Relaxed structures from a DFT study of Mn on Ga's site in GaN (P63mc)

They can include metastable forms, forms that only their symmetry keeps from distorting, and reference structures, such as a clean host or a free molecule. Many lattices were held, and may come from another functional. Learned potentials proposed many of the starting structures, and made any amorphous part.

A supercell with the defect (77 Ga, 1 Mn and 78 N atoms, net moment 4 μB), relaxed in HSE06:
156
Lattice="11.1438 -2.7574 5.1846 -1.592 -8.2721 10.3692 6.3679 -5.5148 -10.3692" pbc="T T T"
N 7.961 -6.442 -8.416
Ga 6.367 -7.356 -7.778
N 6.366 -7.355 -5.824
N 9.546 -7.354 -5.824
N 12.718 -7.354 -5.824
N 4.782 -4.593 -5.844
Ga 6.368 -9.192 -5.18
Ga 4.777 -6.432 -5.191
Ga 7.957 -6.433 -5.191
Ga 11.136 -6.434 -5.185
N 6.367 -9.191 -3.224
N 9.552 -9.191 -3.23
N 12.736 -9.191 -3.232
N 15.919 -9.196 -3.234
N 4.777 -6.432 -3.236
N 7.96 -6.431 -3.236
N 11.141 -6.433 -3.231
N 3.187 -3.68 -3.238
N 6.368 -3.677 -3.238
Ga 4.774 -10.104 -2.578
Ga 7.961 -10.111 -2.589
Ga 11.144 -10.111 -2.593
Ga 14.326 -10.113 -2.594
Ga 9.55 -7.352 -2.594
Ga 12.732 -7.353 -2.595
Ga 15.907 -7.359 -2.616
Ga 6.369 -7.349 -2.593
Ga 4.777 -4.596 -2.595
Ga 7.96 -4.595 -2.595
N 6.418 -12.904 -0.622
N 4.771 -10.053 -0.614
N 7.963 -10.11 -0.636
N 11.147 -10.11 -0.639
N 14.329 -10.11 -0.639
N 9.554 -7.352 -0.64
N 12.738 -7.353 -0.641
N 3.177 -7.337 -0.639
N 6.376 -7.34 -0.64
N 4.781 -4.598 -0.641
N 7.964 -4.591 -0.641
N 11.145 -4.595 -0.639
N 3.195 -1.855 -0.641
Ga 7.976 -11.952 -0.001
Mn 4.783 -11.942 0.002
Ga 11.153 -11.948 0
Ga 14.331 -11.948 0.003
Ga 6.376 -9.177 0.001
Ga 9.555 -9.19 -0.001
Ga 12.737 -9.19 -0.002
Ga 4.778 -6.434 -0.002
Ga 7.965 -6.427 -0.001
Ga 11.146 -6.433 -0.002
Ga 14.33 -6.434 -0.008
Ga 3.189 -3.685 -0.001
Ga 6.37 -3.676 -0.001
Ga 1.601 -0.938 -0.003
N 4.787 -11.937 1.916
N 9.551 -14.707 1.952
N 7.97 -11.946 1.954
N 11.147 -11.947 1.954
N 14.329 -11.947 1.958
N 3.178 -9.183 1.956
N 6.376 -9.184 1.955
N 9.554 -9.19 1.953
N 12.736 -9.191 1.952
N 1.588 -6.432 1.957
N 4.776 -6.434 1.954
N 7.962 -6.433 1.953
N 11.145 -6.435 1.952
N 3.184 -3.681 1.955
N 6.368 -3.677 1.953
N 9.553 -3.68 1.953
Ga 6.388 -12.876 2.575
Ga 9.558 -12.869 2.592
Ga 12.737 -12.867 2.594
Ga 4.778 -10.086 2.578
Ga 7.964 -10.108 2.591
Ga 11.145 -10.109 2.592
Ga 14.327 -10.107 2.593
Ga 9.553 -7.353 2.592
Ga 12.737 -7.353 2.59
Ga 3.181 -7.346 2.594
Ga 6.371 -7.347 2.593
Ga 1.59 -4.595 2.595
Ga 4.777 -4.596 2.592
Ga 7.96 -4.597 2.594
Ga 11.144 -4.598 2.593
Ga 3.187 -1.843 2.592
Ga 6.366 -1.839 2.593
N 14.275 -15.657 4.547
N 6.364 -12.866 4.53
N 9.549 -12.867 4.546
N 12.731 -12.865 4.547
N 1.592 -10.11 4.545
N 4.775 -10.113 4.532
N 7.959 -10.11 4.546
N 11.142 -10.109 4.547
N 3.183 -7.352 4.548
N 6.364 -7.357 4.547
N 9.55 -7.356 4.546
N 12.734 -7.35 4.545
N 4.773 -4.597 4.546
N 7.95 -4.611 4.546
N 11.143 -4.601 4.546
N 1.591 -4.596 4.55
Ga 12.723 -14.709 5.177
Ga 4.776 -11.948 5.177
Ga 7.958 -11.947 5.18
Ga 11.14 -11.947 5.185
Ga 14.316 -11.931 5.186
Ga 3.183 -9.191 5.18
Ga 6.367 -9.193 5.181
Ga 9.551 -9.192 5.186
Ga 12.731 -9.185 5.185
Ga 1.591 -6.434 5.189
Ga 4.776 -6.434 5.185
Ga 7.957 -6.441 5.186
Ga 11.142 -6.436 5.184
Ga 3.183 -3.677 5.185
Ga 6.367 -3.677 5.182
Ga 9.543 -3.687 5.177
N 12.73 -14.703 7.135
N 7.958 -11.948 7.135
N 11.141 -11.946 7.14
N 3.186 -9.193 7.135
N 6.367 -9.193 7.136
N 9.551 -9.192 7.14
N 1.593 -6.435 7.144
N 4.778 -6.434 7.139
N 7.961 -6.437 7.141
N 11.142 -6.436 7.14
Ga 9.55 -12.867 7.776
Ga 12.732 -12.866 7.775
Ga 1.595 -10.115 7.775
Ga 4.777 -10.111 7.775
Ga 7.96 -10.11 7.778
Ga 11.141 -10.109 7.781
Ga 0.007 -7.361 7.79
Ga 3.187 -7.355 7.778
Ga 6.368 -7.354 7.777
Ga 9.552 -7.355 7.781
N 4.78 -10.112 9.729
N 7.963 -10.109 9.734
N 11.143 -10.11 9.737
N 3.202 -7.355 9.73
N 6.375 -7.353 9.731
N 9.554 -7.355 9.737
Ga 7.962 -11.947 10.369
Ga 11.144 -11.949 10.371
Ga 3.187 -9.193 10.366
Ga 6.37 -9.191 10.369
Ga 9.553 -9.191 10.382
N 11.146 -11.952 12.325
N 6.365 -9.19 12.323
N 9.552 -9.192 12.345
Ga 7.949 -10.118 12.97
